Relaxed structures: P4/nmm LaOCl(001) on Pnnm In4Se3(010)

3 cells of LaOCl(001) on 1 of In4Se3(010), with [100] along [001]; the film is strained by +0.6% and −0.3% in the plane and +0.1% along its normal. The learned potential PET-MAD placed the film on the substrate, for up to three pairs of terminations. DFT then relaxed up to 6 Å on each side of the interface, with the rest of the substrate held and the rest of the film rigid, and the same atoms of each slab alone.

The interface (18 Cl, 24 In, 18 La, 18 O and 18 Se atoms), relaxed in r2SCAN+rVV10:
96
Lattice="4.0851 0 0 0 12.3722 0 0 0 60.48" pbc="T T F"
Se 4.082 8.149 7.072
In 4.083 11.017 7.439
In 2.038 7.889 8.701
Se 2.042 10.443 9.745
In 2.05 6.507 11.113
Se 2.051 1.744 11.597
In 4.084 10.434 11.574
Se 0.005 7.881 12.36
In 2.04 4.151 12.646
In 0.011 0.523 12.894
Se 0 4.319 14.4
In 2.043 7.49 14.757
Se 2.043 10.444 14.765
In 0 1.779 15.362
In 0 10.593 16.436
Se 2.043 1.928 17.033
In 2.043 4.882 17.041
Se 0 8.053 17.398
In 0 12.056 18.789
In 2.043 8.176 19.155
Se 0 4.465 19.428
Se 2.043 10.651 20.092
In 0 1.99 20.365
In 2.043 5.87 20.731
Se 2.043 1.867 22.122
Se 0 8.114 22.487
In 0 11.068 22.479
In 2.043 4.407 23.085
In 2.043 7.965 24.158
In 0 1.304 24.763
Se 0 4.258 24.756
Se 2.043 10.506 25.12
In 2.041 6.726 26.636
In 0 10.327 26.866
Se 2.041 1.708 27.165
In 2.037 4.262 27.942
Se 4.084 7.947 27.95
In 4.084 0.319 28.395
Se 4.079 4.26 29.748
In 4.079 1.72 30.787
In 2.035 5.016 31.985
Se 2.036 2.115 32.359
Cl 4.074 4.152 34.392
Cl 4.072 8.11 34.363
Cl 4.073 12.103 34.37
La 2.03 1.911 35.715
La 2.03 6.104 35.8
La 2.03 10.179 35.771
O 4.073 1.933 36.914
O 2.03 3.992 36.944
O 4.073 6.076 37.007
O 2.03 8.136 36.998
O 4.072 10.184 36.998
O 2.03 12.25 36.963
La 4.073 3.99 38.159
La 4.072 8.137 38.218
La 4.073 12.253 38.17
Cl 2.03 1.941 39.512
Cl 2.03 6.065 39.512
Cl 2.03 10.189 39.512
Cl 4.073 4.003 41.316
Cl 4.073 8.127 41.316
Cl 4.073 12.251 41.316
La 2.03 1.941 42.65
La 2.03 6.065 42.65
La 2.03 10.189 42.65
O 4.073 1.941 43.863
O 2.03 4.003 43.86
O 4.073 6.065 43.863
O 2.03 8.127 43.86
O 4.073 10.189 43.863
O 2.03 12.251 43.86
La 4.073 4.003 45.073
La 4.073 8.127 45.073
La 4.073 12.251 45.073
Cl 2.03 1.941 46.407
Cl 2.03 6.065 46.407
Cl 2.03 10.189 46.407
Cl 4.073 4.003 48.211
Cl 4.073 8.127 48.211
Cl 4.073 12.251 48.211
La 2.033 1.942 49.562
La 2.033 6.066 49.562
La 2.033 10.191 49.562
O 4.078 1.942 50.769
O 2.034 4.003 50.768
O 4.078 6.066 50.769
O 2.034 8.127 50.768
O 4.078 10.19 50.769
O 2.034 12.251 50.768
La 4.075 4.002 51.979
La 4.075 8.126 51.979
La 4.075 12.25 51.979
Cl 2.028 1.943 53.391
Cl 2.028 6.067 53.391
Cl 2.028 10.191 53.391

The strained slab of P4/nmm LaOCl(001) alone (18 Cl, 18 La and 18 O atoms), relaxed in r2SCAN+rVV10:
54
Lattice="4.0851 0 0 0 12.3722 0 0 0 33.6" pbc="T T F"
Cl 4.07 4.001 7.296
Cl 4.069 8.125 7.296
Cl 4.07 12.25 7.296
La 2.026 1.94 8.695
La 2.026 6.064 8.695
La 2.026 10.188 8.695
O 4.07 1.94 9.907
O 2.027 4.002 9.905
O 4.071 6.064 9.907
O 2.027 8.126 9.904
O 4.071 10.188 9.907
O 2.027 12.25 9.905
La 4.07 4.002 11.116
La 4.07 8.126 11.116
La 4.07 12.25 11.116
Cl 2.026 1.939 12.451
Cl 2.026 6.063 12.451
Cl 2.026 10.188 12.451
Cl 4.069 4.002 14.255
Cl 4.069 8.126 14.255
Cl 4.069 12.25 14.255
La 2.026 1.939 15.589
La 2.026 6.064 15.589
La 2.026 10.188 15.589
O 4.069 1.939 16.802
O 2.026 4.002 16.799
O 4.069 6.064 16.802
O 2.026 8.126 16.799
O 4.069 10.188 16.802
O 2.026 12.25 16.799
La 4.069 4.002 18.012
La 4.069 8.126 18.012
La 4.069 12.25 18.012
Cl 2.026 1.939 19.346
Cl 2.026 6.063 19.346
Cl 2.026 10.188 19.346
Cl 4.069 4.002 21.15
Cl 4.069 8.126 21.15
Cl 4.069 12.25 21.15
La 2.029 1.941 22.501
La 2.029 6.065 22.501
La 2.029 10.189 22.501
O 4.074 1.94 23.708
O 2.031 4.002 23.707
O 4.074 6.064 23.708
O 2.031 8.126 23.707
O 4.074 10.188 23.708
O 2.031 12.25 23.707
La 4.071 4.001 24.918
La 4.071 8.125 24.918
La 4.071 12.249 24.918
Cl 2.024 1.942 26.33
Cl 2.024 6.066 26.33
Cl 2.024 10.19 26.33
